Relaxed structures from a DFT study of these cases:
- a single Ta adatom on α-cristobalite SiO2(101) with 4.9 single silanols per nm²
- a 2-atom Ta cluster on α-cristobalite SiO2(101) with 4.9 single silanols per nm²
- a 3-atom Ta cluster on α-cristobalite SiO2(101) with 4.9 single silanols per nm²
- a 4-atom Ta cluster on α-cristobalite SiO2(101) with 4.9 single silanols per nm²
- a 5-atom Ta cluster on α-cristobalite SiO2(101) with 4.9 single silanols per nm²
- a 6-atom Ta cluster on α-cristobalite SiO2(101) with 4.9 single silanols per nm²

They can include metastable forms and reference structures, such as a clean host or a free molecule. Learned potentials proposed many of the starting structures, and made any amorphous part.

A slab (H16O64Si32Ta3, net moment 1 μB), relaxed in r2SCAN+rVV10 with the first 40 atoms held:
115
Lattice="12.8567 0 0 -2.0524 12.6918 0 0 0 26.8" pbc="T T F"
H 7.08 2.814 2
H 3.353 5.987 2
H -0.375 9.16 2
H 8.755 12.333 2
H 1.73 0.184 2.474
H 10.859 3.357 2.474
H 7.132 6.53 2.474
H 3.405 9.703 2.474
O 5.86 1.102 3.332
O 2.133 4.275 3.332
O 11.262 7.448 3.332
O 7.535 10.621 3.332
Si 6.589 2.542 3.355
Si 2.862 5.715 3.355
Si -0.866 8.888 3.355
Si 8.264 12.061 3.355
Si 2.254 0.294 3.843
O 9.267 0.518 3.774
Si 11.383 3.467 3.843
O 5.539 3.691 3.774
Si 7.656 6.64 3.843
O 1.812 6.864 3.774
Si 3.929 9.813 3.843
O 10.941 10.037 3.774
O 0 2.816 3.898
O 9.129 5.989 3.898
O 5.402 9.162 3.898
O 1.675 12.335 3.898
Si 5.232 0.017 4.345
O 2.383 1.84 4.29
Si 1.505 3.19 4.345
O 11.512 5.013 4.29
Si 10.634 6.363 4.345
O 7.785 8.186 4.29
Si 6.907 9.536 4.345
O 4.058 11.359 4.29
O 7.806 2.578 4.414
O 4.078 5.75 4.414
O 0.351 8.923 4.414
O 9.48 12.096 4.414
Si 1.647 8.065 4.833
Si 10.778 11.242 4.839
Si 9.105 1.72 4.854
O 10.408 2.672 4.864
Si 5.371 4.891 4.851
O 6.68 5.842 4.866
O 2.953 9.018 4.865
O -0.771 12.188 4.866
O 5.278 0.612 5.844
O 1.508 3.859 5.819
O 10.737 6.956 5.848
O 6.953 10.146 5.843
O 8.919 1.142 6.35
O 5.132 4.32 6.341
O 1.411 7.446 6.295
O 10.547 10.67 6.33
Si 4.73 0.341 7.336
O 0.266 2.104 7.257
Si 0.966 3.574 7.314
O 9.401 5.232 7.29
Si 10.133 6.665 7.311
O 5.621 8.418 7.29
Si 6.361 9.852 7.312
O 1.931 11.604 7.379
O 9.057 7.849 7.605
O 3.683 1.507 7.706
O 5.327 11.011 7.72
O 7.221 3.826 7.846
Si 5.736 4.439 7.837
O -0.056 4.705 7.819
O 3.498 6.942 7.838
Si 2.019 7.591 7.771
O -0.216 10.144 7.847
Si -1.675 10.817 7.806
Si 9.481 1.295 7.862
O 10.98 0.702 7.965
O 2.165 9.139 8.218
Si 12.509 1.053 8.321
O 9.554 2.833 8.334
Si 8.706 4.208 8.347
O 5.855 5.985 8.311
Si 4.985 7.341 8.308
O -1.567 12.357 8.274
O 5.939 0.386 8.404
O 2.205 3.579 8.351
O 7.565 9.841 8.409
Si 1.286 10.491 8.351
O 11.259 6.757 8.501
Si 8.908 9.018 8.701
O 8.525 0.451 8.844
Si 3.465 2.684 8.792
O 1.053 6.796 8.784
O 10.204 9.974 8.801
Si 5.174 12.189 8.831
O 4.783 3.623 8.854
Si -0.38 5.685 9.12
O 12.569 1.734 9.808
H 11.609 3.556 9.785
O 8.575 4.911 9.807
O 5.032 8.051 9.78
O 11.3 4.476 9.867
O 1.304 11.066 9.869
H 0.589 1.831 10.203
O 3.062 2.065 10.24
O 8.956 8.308 10.196
H 9.432 4.942 10.262
O 5.006 11.567 10.311
H 8.379 7.548 10.352
H 4.683 10.665 10.376
H 4.864 7.493 10.544
H 0.868 10.485 10.516
H 3.539 1.291 10.55
Ta 11.296 7.743 10.664
Ta 0.858 7.119 10.899
Ta -0.856 5.58 11.649

A slab (H16O64Si32Ta3, net moment 1 μB), relaxed in r2SCAN+rVV10 with the first 40 atoms held:
115
Lattice="12.8567 0 0 -2.0524 12.6918 0 0 0 26.8" pbc="T T F"
H 7.08 2.814 2
H 3.353 5.987 2
H -0.375 9.16 2
H 8.755 12.333 2
H 1.73 0.184 2.474
H 10.859 3.357 2.474
H 7.132 6.53 2.474
H 3.405 9.703 2.474
O 5.86 1.102 3.332
O 2.133 4.275 3.332
O 11.262 7.448 3.332
O 7.535 10.621 3.332
Si 6.589 2.542 3.355
Si 2.862 5.715 3.355
Si -0.866 8.888 3.355
Si 8.264 12.061 3.355
Si 2.254 0.294 3.843
O 9.267 0.518 3.774
Si 11.383 3.467 3.843
O 5.539 3.691 3.774
Si 7.656 6.64 3.843
O 1.812 6.864 3.774
Si 3.929 9.813 3.843
O 10.941 10.037 3.774
O 0 2.816 3.898
O 9.129 5.989 3.898
O 5.402 9.162 3.898
O 1.675 12.335 3.898
Si 5.232 0.017 4.345
O 2.383 1.84 4.29
Si 1.505 3.19 4.345
O 11.512 5.013 4.29
Si 10.634 6.363 4.345
O 7.785 8.186 4.29
Si 6.907 9.536 4.345
O 4.058 11.359 4.29
O 7.806 2.578 4.414
O 4.078 5.75 4.414
O 0.351 8.923 4.414
O 9.48 12.096 4.414
Si 9.104 1.719 4.841
Si 5.382 4.896 4.844
O 10.41 2.672 4.865
O 6.681 5.851 4.866
Si 1.647 8.065 4.856
O 2.954 9.016 4.866
Si 10.771 11.235 4.852
O -0.775 12.187 4.868
O 1.536 3.791 5.847
O 10.688 7.018 5.815
O 6.914 10.198 5.819
O 5.288 0.595 5.86
O 8.882 1.13 6.317
O 5.216 4.314 6.344
O 10.507 10.66 6.336
O 1.44 7.486 6.352
O 9.291 5.29 7.188
Si 4.646 0.341 7.318
O 0.143 2.085 7.298
Si 0.895 3.514 7.296
Si 10.037 6.723 7.255
O 5.496 8.556 7.254
Si 6.299 9.978 7.295
O 1.823 11.617 7.32
O 3.614 1.574 7.595
O 8.984 7.882 7.619
O -0.142 4.693 7.654
O 5.357 11.197 7.734
Si 9.41 1.325 7.825
Si 5.752 4.54 7.853
Si 1.94 7.653 7.885
O -0.314 10.162 7.905
Si 11.064 10.783 7.85
O 10.869 0.638 7.989
O 3.434 7.059 8.045
O 7.218 3.921 8.093
O 9.621 2.891 8.2
O 5.836 6.106 8.232
Si 12.391 1.015 8.349
Si 8.778 4.259 8.334
Si 4.966 7.465 8.325
O -1.679 12.333 8.311
O 2.072 3.531 8.422
O 11.204 6.738 8.377
O 2.006 9.19 8.352
O 7.497 9.911 8.378
Si 1.171 10.576 8.393
O 5.739 0.408 8.534
Si 3.446 2.74 8.697
O 8.352 0.649 8.82
O 4.709 3.733 8.804
Si -0.359 5.855 8.764
O 0.948 6.796 8.838
Si 8.774 9.014 8.761
O 10.08 9.967 8.842
Si 4.972 12.071 9.096
H 4.203 9.854 9.671
O 3.841 10.757 9.74
O 12.557 1.73 9.815
O 9 4.938 9.799
O 5.08 8.124 9.819
O 1.007 11.27 9.848
H 9.908 4.919 10.137
O 3.447 2.036 10.197
O -0.746 5.177 10.195
H 5.972 8.226 10.18
O 8.4 8.31 10.179
H 8.742 7.425 10.345
H 2.769 1.372 10.383
H -0.289 4.365 10.436
H 1.816 11.442 10.365
H 12.293 1.21 10.579
Ta 5.63 1.162 10.771
Ta 8.089 0.624 11
Ta 4.32 11.69 11.625

A slab (H16O64Si32Ta3, net moment 3 μB), relaxed in r2SCAN+rVV10 with the first 40 atoms held:
115
Lattice="12.8567 0 0 -2.0524 12.6918 0 0 0 26.8" pbc="T T F"
H 7.08 2.814 2
H 3.353 5.987 2
H -0.375 9.16 2
H 8.755 12.333 2
H 1.73 0.184 2.474
H 10.859 3.357 2.474
H 7.132 6.53 2.474
H 3.405 9.703 2.474
O 5.86 1.102 3.332
O 2.133 4.275 3.332
O 11.262 7.448 3.332
O 7.535 10.621 3.332
Si 6.589 2.542 3.355
Si 2.862 5.715 3.355
Si -0.866 8.888 3.355
Si 8.264 12.061 3.355
Si 2.254 0.294 3.843
O 9.267 0.518 3.774
Si 11.383 3.467 3.843
O 5.539 3.691 3.774
Si 7.656 6.64 3.843
O 1.812 6.864 3.774
Si 3.929 9.813 3.843
O 10.941 10.037 3.774
O 0 2.816 3.898
O 9.129 5.989 3.898
O 5.402 9.162 3.898
O 1.675 12.335 3.898
Si 5.232 0.017 4.345
O 2.383 1.84 4.29
Si 1.505 3.19 4.345
O 11.512 5.013 4.29
Si 10.634 6.363 4.345
O 7.785 8.186 4.29
Si 6.907 9.536 4.345
O 4.058 11.359 4.29
O 7.806 2.578 4.414
O 4.078 5.75 4.414
O 0.351 8.923 4.414
O 9.48 12.096 4.414
Si 9.105 1.72 4.849
Si 1.643 8.063 4.847
Si 10.775 11.24 4.836
O 10.408 2.675 4.863
Si 5.379 4.893 4.856
O 6.68 5.851 4.863
O 2.955 9.01 4.868
O -0.773 12.187 4.868
O 5.278 0.627 5.84
O 1.543 3.818 5.83
O 10.699 7.017 5.815
O 6.938 10.123 5.864
O 8.925 1.139 6.343
O 1.379 7.474 6.325
O 10.506 10.65 6.312
O 5.214 4.334 6.362
O 0.186 2.069 7.238
O 9.324 5.245 7.169
Si 10.08 6.664 7.249
Si 4.715 0.351 7.333
Si 0.931 3.505 7.286
O 1.922 11.599 7.309
O 5.583 8.504 7.417
Si 6.34 9.928 7.352
O 9 7.813 7.633
O 3.651 1.527 7.682
O -0.122 4.669 7.669
Si 9.47 1.33 7.849
O 3.444 6.957 7.847
Si 1.967 7.602 7.823
O -0.235 10.139 7.774
Si -1.696 10.796 7.778
O 5.411 11.151 7.772
Si 5.729 4.508 7.89
O 10.939 0.679 8.034
O 7.219 3.909 8.073
O -1.587 12.333 8.239
Si 12.485 1.019 8.344
O 9.622 2.889 8.257
Si 8.766 4.253 8.333
O 5.819 6.061 8.334
O 2.107 9.151 8.272
Si 1.238 10.527 8.311
O 5.873 0.409 8.445
O 2.105 3.527 8.394
O 11.235 6.712 8.372
Si 4.903 7.394 8.393
O 7.593 9.891 8.454
Si 8.937 8.987 8.71
Si 3.438 2.693 8.783
O 4.715 3.683 8.836
Si -0.318 5.837 8.771
O 0.981 6.795 8.823
O 10.206 9.955 8.787
O 8.429 0.615 8.859
Si 4.984 12.106 9.075
H 3.79 9.956 9.436
O -0.208 1.661 9.832
O 8.965 4.987 9.778
O 3.812 10.858 9.796
O 1.073 11.105 9.815
O 4.695 7.982 9.881
H 9.864 4.97 10.136
H 0.66 1.557 10.24
O -0.709 5.199 10.216
O 8.687 8.429 10.241
H 1.937 11.203 10.24
O 3.097 2.09 10.254
H 5.32 8.63 10.31
H 8.542 7.486 10.394
H -0.238 4.411 10.501
H 3.777 1.578 10.7
Ta 7.299 10.349 10.806
Ta 8.657 0.156 10.94
Ta 5.066 11.115 11.52

A slab (H16O64Si32Ta3, net moment 1 μB), relaxed in r2SCAN+rVV10 with the first 40 atoms held:
115
Lattice="12.8567 0 0 -2.0524 12.6918 0 0 0 26.8" pbc="T T F"
H 7.08 2.814 2
H 3.353 5.987 2
H -0.375 9.16 2
H 8.755 12.333 2
H 1.73 0.184 2.474
H 10.859 3.357 2.474
H 7.132 6.53 2.474
H 3.405 9.703 2.474
O 5.86 1.102 3.332
O 2.133 4.275 3.332
O 11.262 7.448 3.332
O 7.535 10.621 3.332
Si 6.589 2.542 3.355
Si 2.862 5.715 3.355
Si -0.866 8.888 3.355
Si 8.264 12.061 3.355
Si 2.254 0.294 3.843
O 9.267 0.518 3.774
Si 11.383 3.467 3.843
O 5.539 3.691 3.774
Si 7.656 6.64 3.843
O 1.812 6.864 3.774
Si 3.929 9.813 3.843
O 10.941 10.037 3.774
O 0 2.816 3.898
O 9.129 5.989 3.898
O 5.402 9.162 3.898
O 1.675 12.335 3.898
Si 5.232 0.017 4.345
O 2.383 1.84 4.29
Si 1.505 3.19 4.345
O 11.512 5.013 4.29
Si 10.634 6.363 4.345
O 7.785 8.186 4.29
Si 6.907 9.536 4.345
O 4.058 11.359 4.29
O 7.806 2.578 4.414
O 4.078 5.75 4.414
O 0.351 8.923 4.414
O 9.48 12.096 4.414
Si 9.108 1.72 4.849
Si 5.381 4.896 4.85
Si 10.77 11.236 4.845
O 10.409 2.675 4.865
O 6.681 5.853 4.861
Si 1.65 8.063 4.855
O 2.951 9.023 4.864
O -0.774 12.182 4.869
O 1.559 3.811 5.835
O 10.687 7.021 5.814
O 6.945 10.206 5.814
O 5.202 0.58 5.86
O 1.481 7.468 6.347
O 10.464 10.657 6.317
O 8.931 1.15 6.354
O 5.23 4.337 6.355
O 9.3 5.3 7.204
O 5.512 8.535 7.207
O 0.228 2.093 7.284
Si 0.957 3.539 7.306
Si 10.053 6.73 7.261
Si 6.324 9.93 7.267
Si 4.628 0.425 7.364
O -0.109 4.708 7.648
O 9.001 7.897 7.627
O 1.802 11.719 7.562
O 3.668 1.673 7.693
O 5.312 11.127 7.675
O -0.301 10.106 7.751
Si 11.093 10.772 7.8
Si 9.507 1.355 7.855
Si 5.753 4.573 7.87
Si 1.984 7.664 7.877
O 10.97 0.713 8.027
O 7.22 3.932 8.095
O 3.473 7.072 8.087
O 5.895 6.144 8.233
O -1.588 12.318 8.246
O 9.611 2.91 8.258
Si 5.006 7.486 8.342
O 2.079 9.222 8.273
O 5.904 0.518 8.37
Si 12.519 1.021 8.362
O 2.109 3.604 8.437
Si 8.768 4.285 8.353
O 11.225 6.747 8.374
O 7.5 9.928 8.375
Si 1.12 10.52 8.422
Si 5.14 12.335 8.721
Si 3.469 2.806 8.843
O 4.705 3.852 8.848
Si -0.325 5.871 8.755
O 0.964 6.843 8.831
Si 8.8 9.04 8.755
O 10.104 9.993 8.825
O 8.493 0.571 8.852
O 8.985 4.978 9.813
O 5.207 8.208 9.798
O -0.182 1.638 9.862
O 0.862 10.867 9.956
H 9.885 4.927 10.164
O -0.702 5.205 10.195
H 6.092 8.117 10.178
O 8.427 8.354 10.184
H 4.993 10.662 10.201
O 4.88 11.628 10.221
H 0.623 1.4 10.336
O 3.335 2.177 10.304
H -0.238 4.4 10.442
H 8.796 7.481 10.361
Ta 1.217 11.446 11.774
Ta 3.832 1.178 11.912
Ta 3.579 12.073 12.006
H 2.681 0.169 13.034
H 2.496 11.168 13.247

A slab (H16O64Si32Ta3, net moment 1 μB), relaxed in r2SCAN+rVV10 with the first 40 atoms held:
115
Lattice="12.8567 0 0 -2.0524 12.6918 0 0 0 26.8" pbc="T T F"
H 7.08 2.814 2
H 3.353 5.987 2
H -0.375 9.16 2
H 8.755 12.333 2
H 1.73 0.184 2.474
H 10.859 3.357 2.474
H 7.132 6.53 2.474
H 3.405 9.703 2.474
O 5.86 1.102 3.332
O 2.133 4.275 3.332
O 11.262 7.448 3.332
O 7.535 10.621 3.332
Si 6.589 2.542 3.355
Si 2.862 5.715 3.355
Si -0.866 8.888 3.355
Si 8.264 12.061 3.355
Si 2.254 0.294 3.843
O 9.267 0.518 3.774
Si 11.383 3.467 3.843
O 5.539 3.691 3.774
Si 7.656 6.64 3.843
O 1.812 6.864 3.774
Si 3.929 9.813 3.843
O 10.941 10.037 3.774
O 0 2.816 3.898
O 9.129 5.989 3.898
O 5.402 9.162 3.898
O 1.675 12.335 3.898
Si 5.232 0.017 4.345
O 2.383 1.84 4.29
Si 1.505 3.19 4.345
O 11.512 5.013 4.29
Si 10.634 6.363 4.345
O 7.785 8.186 4.29
Si 6.907 9.536 4.345
O 4.058 11.359 4.29
O 7.806 2.578 4.414
O 4.078 5.75 4.414
O 0.351 8.923 4.414
O 9.48 12.096 4.414
Si 1.654 8.065 4.847
Si 9.106 1.718 4.858
O 10.407 2.676 4.864
Si 5.375 4.892 4.85
O 6.681 5.844 4.865
O 2.953 9.025 4.864
Si 10.779 11.237 4.857
O -0.774 12.191 4.867
O 5.257 0.642 5.832
O 1.466 3.862 5.813
O 10.662 6.967 5.845
O 6.936 10.242 5.787
O 5.153 4.31 6.337
O 1.483 7.477 6.334
O 8.931 1.142 6.359
O 10.605 10.661 6.369
O 0.101 2.151 7.236
O 5.731 8.445 7.227
Si 6.348 9.937 7.247
Si 4.617 0.368 7.283
Si 0.834 3.61 7.277
Si 10.063 6.708 7.315
O 1.812 11.622 7.259
O 9.293 5.296 7.364
O 3.584 1.551 7.643
O 5.245 11.044 7.645
O -0.202 4.761 7.73
O 9.057 7.928 7.675
Si 2.069 7.623 7.836
Si 9.415 1.315 7.899
Si 5.707 4.457 7.852
Si -1.73 10.848 7.891
O 7.167 3.786 7.971
O 3.587 7.105 7.961
O 10.899 0.712 8.121
O -0.264 10.221 8.133
O 9.524 2.861 8.336
O 2.067 3.595 8.327
O 5.897 6.009 8.264
Si 5.116 7.419 8.331
O 2.104 9.182 8.272
O 7.578 10.071 8.287
O -1.641 12.407 8.291
O 5.79 0.389 8.396
Si 12.44 1.105 8.358
Si 8.659 4.227 8.42
O 11.287 6.756 8.414
Si 1.298 10.569 8.384
Si 3.358 2.73 8.734
O 8.386 0.479 8.829
O 4.663 3.683 8.82
O 1.163 6.707 8.788
Si 8.775 9.103 8.757
Si 5.043 12.203 8.765
O 10.152 9.988 8.893
Si -0.215 5.846 9.012
O -0.171 1.798 9.828
O 5.279 8.106 9.799
O 8.656 4.842 9.909
O 1.488 11.223 9.861
H -0.205 3.676 10.106
H 9.259 5.607 10.124
H 0.731 1.695 10.169
O 2.963 2.073 10.176
O 0.025 4.622 10.223
H 6.183 8.095 10.152
O 8.278 8.498 10.176
H 2.386 11.198 10.218
O 4.685 11.512 10.197
Ta 11.35 7.797 10.398
H 5.08 10.654 10.384
H 3.474 1.314 10.472
H 8.888 7.752 10.514
Ta -0.261 6.112 11.712
Ta 10.264 6.57 12.222

A slab (H16O64Si32Ta3, net moment 1 μB), relaxed in r2SCAN+rVV10 with the first 40 atoms held:
115
Lattice="12.8567 0 0 -2.0524 12.6918 0 0 0 26.8" pbc="T T F"
H 7.08 2.814 2
H 3.353 5.987 2
H -0.375 9.16 2
H 8.755 12.333 2
H 1.73 0.184 2.474
H 10.859 3.357 2.474
H 7.132 6.53 2.474
H 3.405 9.703 2.474
O 5.86 1.102 3.332
O 2.133 4.275 3.332
O 11.262 7.448 3.332
O 7.535 10.621 3.332
Si 6.589 2.542 3.355
Si 2.862 5.715 3.355
Si -0.866 8.888 3.355
Si 8.264 12.061 3.355
Si 2.254 0.294 3.843
O 9.267 0.518 3.774
Si 11.383 3.467 3.843
O 5.539 3.691 3.774
Si 7.656 6.64 3.843
O 1.812 6.864 3.774
Si 3.929 9.813 3.843
O 10.941 10.037 3.774
O 0 2.816 3.898
O 9.129 5.989 3.898
O 5.402 9.162 3.898
O 1.675 12.335 3.898
Si 5.232 0.017 4.345
O 2.383 1.84 4.29
Si 1.505 3.19 4.345
O 11.512 5.013 4.29
Si 10.634 6.363 4.345
O 7.785 8.186 4.29
Si 6.907 9.536 4.345
O 4.058 11.359 4.29
O 7.806 2.578 4.414
O 4.078 5.75 4.414
O 0.351 8.923 4.414
O 9.48 12.096 4.414
Si 5.378 4.892 4.849
Si 1.654 8.067 4.844
Si 9.101 1.719 4.851
O 10.412 2.666 4.866
O 6.68 5.847 4.863
O 2.952 9.025 4.862
Si 10.779 11.236 4.853
O -0.779 12.198 4.865
O 5.255 0.663 5.823
O 10.69 7.011 5.818
O 6.948 10.192 5.818
O 1.476 3.789 5.854
O 8.87 1.143 6.341
O 5.17 4.319 6.341
O 1.498 7.467 6.335
O 10.598 10.644 6.347
O 9.305 5.294 7.216
O 5.531 8.511 7.225
Si 4.598 0.453 7.277
Si 10.031 6.733 7.261
Si 6.305 9.931 7.27
O 1.707 11.761 7.261
O 0.094 2.199 7.448
Si 0.912 3.599 7.352
O 3.629 1.69 7.627
O 8.981 7.913 7.59
O 5.279 11.124 7.627
O -0.086 4.821 7.738
Si 5.742 4.525 7.843
Si 2.039 7.755 7.834
Si 9.388 1.328 7.863
Si 11.096 10.797 7.88
O 10.858 0.659 7.99
O 7.207 3.877 7.978
O 3.482 7.097 8.106
O 2.173 9.33 8.124
O -0.276 10.209 8.094
O 5.881 6.092 8.209
O 9.559 2.88 8.262
Si 1.259 10.645 8.35
O -1.667 12.366 8.287
O 5.77 0.424 8.393
Si 12.372 1.017 8.377
O 2.112 3.65 8.423
Si 8.731 4.274 8.356
O 11.207 6.812 8.378
Si 5.036 7.456 8.357
O 7.477 9.934 8.387
Si 8.768 9.027 8.748
O 8.365 0.55 8.843
Si 3.439 2.801 8.797
O 4.723 3.781 8.85
Si -0.285 6.056 8.759
O 0.963 7.063 8.829
O 10.064 9.998 8.834
Si 5.034 12.254 8.761
O 8.891 5.006 9.785
O 5.252 8.114 9.828
O 12.461 1.553 9.94
O 1.448 11.21 9.856
O 3.139 2.137 10.237
H 6.151 8.06 10.182
O 8.412 8.289 10.152
H 2.353 11.244 10.191
O 4.667 11.561 10.187
O -0.445 5.446 10.288
H 8.744 7.39 10.283
H 5.114 10.743 10.422
H 9.506 4.52 10.466
H 3.794 1.568 10.646
H -0.053 1.008 10.664
Ta 11.775 3.414 10.918
H -0.031 5.87 11.051
Ta 9.811 3.146 12.539
Ta 12.079 3.159 13.278

A slab (H16O64Si32Ta3, net moment 3 μB), relaxed in PBEsol with the first 40 atoms held:
115
Lattice="12.8567 0 0 -2.0524 12.6918 0 0 0 26.8" pbc="T T F"
H 7.08 2.814 2
H 3.353 5.987 2
H -0.375 9.16 2
H 8.755 12.333 2
H 1.73 0.184 2.474
H 10.859 3.357 2.474
H 7.132 6.53 2.474
H 3.405 9.703 2.474
O 5.86 1.102 3.332
O 2.133 4.275 3.332
O 11.262 7.448 3.332
O 7.535 10.621 3.332
Si 6.589 2.542 3.355
Si 2.862 5.715 3.355
Si -0.866 8.888 3.355
Si 8.264 12.061 3.355
Si 2.254 0.294 3.843
O 9.267 0.518 3.774
Si 11.383 3.467 3.843
O 5.539 3.691 3.774
Si 7.656 6.64 3.843
O 1.812 6.864 3.774
Si 3.929 9.813 3.843
O 10.941 10.037 3.774
O 0 2.816 3.898
O 9.129 5.989 3.898
O 5.402 9.162 3.898
O 1.675 12.335 3.898
Si 5.232 0.017 4.345
O 2.383 1.84 4.29
Si 1.505 3.19 4.345
O 11.512 5.013 4.29
Si 10.634 6.363 4.345
O 7.785 8.186 4.29
Si 6.907 9.536 4.345
O 4.058 11.359 4.29
O 7.806 2.578 4.414
O 4.078 5.75 4.414
O 0.351 8.923 4.414
O 9.48 12.096 4.414
Si 9.11 1.721 4.861
O 10.415 2.678 4.879
Si 5.379 4.891 4.878
O 6.688 5.848 4.879
Si 1.644 8.061 4.862
O 2.963 9.007 4.884
Si 10.78 11.241 4.851
O -0.766 12.189 4.884
O 1.546 3.837 5.825
O 10.697 7.001 5.83
O 5.31 0.613 5.855
O 6.92 10.111 5.882
O 10.51 10.679 6.347
O 8.944 1.153 6.37
O 5.201 4.36 6.407
O 1.347 7.489 6.35
O 0.171 2.059 7.204
O 9.266 5.245 7.192
O 1.899 11.541 7.236
Si 4.709 0.291 7.332
Si 0.913 3.505 7.27
Si 10.052 6.657 7.262
O 5.583 8.421 7.393
Si 6.306 9.873 7.367
O -0.162 4.66 7.643
O 8.987 7.835 7.623
O 3.628 1.47 7.657
Si -1.733 10.835 7.84
O 5.345 11.069 7.82
Si 9.443 1.349 7.901
O 3.386 6.954 7.894
Si 1.905 7.603 7.871
O -0.274 10.168 7.895
Si 5.663 4.497 7.968
O 10.926 0.735 8.155
O 7.167 3.929 8.177
O 9.564 2.908 8.344
Si 1.23 10.557 8.349
O -1.615 12.369 8.328
Si 12.487 1.083 8.397
O 2.094 3.536 8.377
Si 8.721 4.288 8.404
O 11.197 6.704 8.406
Si 4.845 7.403 8.439
O 2.045 9.143 8.361
O 5.818 0.312 8.507
O 5.719 6.036 8.488
O 7.543 9.851 8.502
Si 3.377 2.619 8.774
Si -0.366 5.794 8.788
Si 8.916 8.971 8.75
O 10.153 9.989 8.839
O 8.389 0.579 8.87
O 4.664 3.604 8.888
O 0.927 6.767 8.87
Si 4.96 12.03 9.14
H 3.849 9.83 9.65
O -0.112 1.817 9.84
O 8.972 5.057 9.833
O 1.225 11.262 9.818
O 4.62 8.121 9.88
O 3.807 10.783 9.932
H 0.828 1.793 10.135
H 9.905 5.034 10.142
O 2.911 1.932 10.19
O -0.774 5.077 10.203
H 2.16 11.19 10.155
H -0.459 4.16 10.32
O 8.693 8.361 10.27
H 5.335 8.688 10.348
H 3.282 1.051 10.38
H 8.567 7.394 10.38
Ta 7.281 10.286 10.807
Ta 8.692 0.108 10.927
Ta 5.104 11.082 11.605

A slab (H16O64Si32Ta3, net moment 3 μB), relaxed in rev-vdW-DF2 with the first 40 atoms held:
115
Lattice="12.8567 0 0 -2.0524 12.6918 0 0 0 26.8" pbc="T T F"
H 7.08 2.814 2
H 3.353 5.987 2
H -0.375 9.16 2
H 8.755 12.333 2
H 1.73 0.184 2.474
H 10.859 3.357 2.474
H 7.132 6.53 2.474
H 3.405 9.703 2.474
O 5.86 1.102 3.332
O 2.133 4.275 3.332
O 11.262 7.448 3.332
O 7.535 10.621 3.332
Si 6.589 2.542 3.355
Si 2.862 5.715 3.355
Si -0.866 8.888 3.355
Si 8.264 12.061 3.355
Si 2.254 0.294 3.843
O 9.267 0.518 3.774
Si 11.383 3.467 3.843
O 5.539 3.691 3.774
Si 7.656 6.64 3.843
O 1.812 6.864 3.774
Si 3.929 9.813 3.843
O 10.941 10.037 3.774
O 0 2.816 3.898
O 9.129 5.989 3.898
O 5.402 9.162 3.898
O 1.675 12.335 3.898
Si 5.232 0.017 4.345
O 2.383 1.84 4.29
Si 1.505 3.19 4.345
O 11.512 5.013 4.29
Si 10.634 6.363 4.345
O 7.785 8.186 4.29
Si 6.907 9.536 4.345
O 4.058 11.359 4.29
O 7.806 2.578 4.414
O 4.078 5.75 4.414
O 0.351 8.923 4.414
O 9.48 12.096 4.414
Si 9.107 1.716 4.867
O 10.416 2.676 4.889
Si 5.38 4.889 4.876
O 6.688 5.852 4.89
Si 1.644 8.059 4.866
O 2.963 9.011 4.894
Si 10.776 11.236 4.855
O -0.766 12.187 4.895
O 1.545 3.827 5.839
O 10.702 7.022 5.826
O 5.284 0.627 5.856
O 6.933 10.134 5.877
O 1.368 7.454 6.348
O 10.488 10.639 6.337
O 8.919 1.124 6.367
O 5.205 4.318 6.388
O 9.318 5.237 7.192
O 0.185 2.056 7.25
Si 0.922 3.508 7.298
Si 10.071 6.669 7.266
O 1.91 11.581 7.318
Si 4.705 0.343 7.353
O 5.584 8.479 7.418
Si 6.331 9.922 7.373
O 8.976 7.821 7.642
O 3.625 1.522 7.696
O -0.153 4.668 7.678
O -0.238 10.088 7.789
Si -1.697 10.776 7.809
O 5.378 11.133 7.816
Si 9.479 1.312 7.88
Si 5.736 4.484 7.925
O 3.449 6.912 7.874
Si 1.969 7.578 7.855
O 10.949 0.635 8.068
O 7.226 3.86 8.103
O 9.661 2.879 8.293
O 2.13 9.134 8.306
Si 1.234 10.506 8.339
O -1.55 12.32 8.275
Si 12.5 1.005 8.378
O 2.095 3.55 8.423
Si 8.776 4.237 8.371
O 5.85 6.044 8.38
O 11.225 6.735 8.407
Si 4.911 7.375 8.421
O 5.848 0.407 8.5
O 7.575 9.896 8.503
Si 3.42 2.687 8.817
Si -0.336 5.829 8.805
Si 8.921 8.978 8.755
O 10.201 9.949 8.841
O 8.428 0.608 8.903
O 4.716 3.666 8.89
O 0.981 6.777 8.876
Si 4.968 12.098 9.134
H 3.777 9.923 9.524
O 8.965 4.976 9.829
O -0.192 1.66 9.874
O 4.685 7.981 9.913
O 3.793 10.84 9.88
O 1.059 11.09 9.851
H 9.877 4.962 10.186
O -0.75 5.169 10.25
H 0.695 1.569 10.272
O 3.046 2.074 10.291
O 8.676 8.389 10.286
H 1.934 11.168 10.284
H 8.533 7.429 10.415
H 5.338 8.6 10.365
H -0.307 4.342 10.505
H 3.718 1.539 10.742
Ta 7.277 10.337 10.905
Ta 8.642 0.153 11.005
Ta 5.037 11.098 11.618
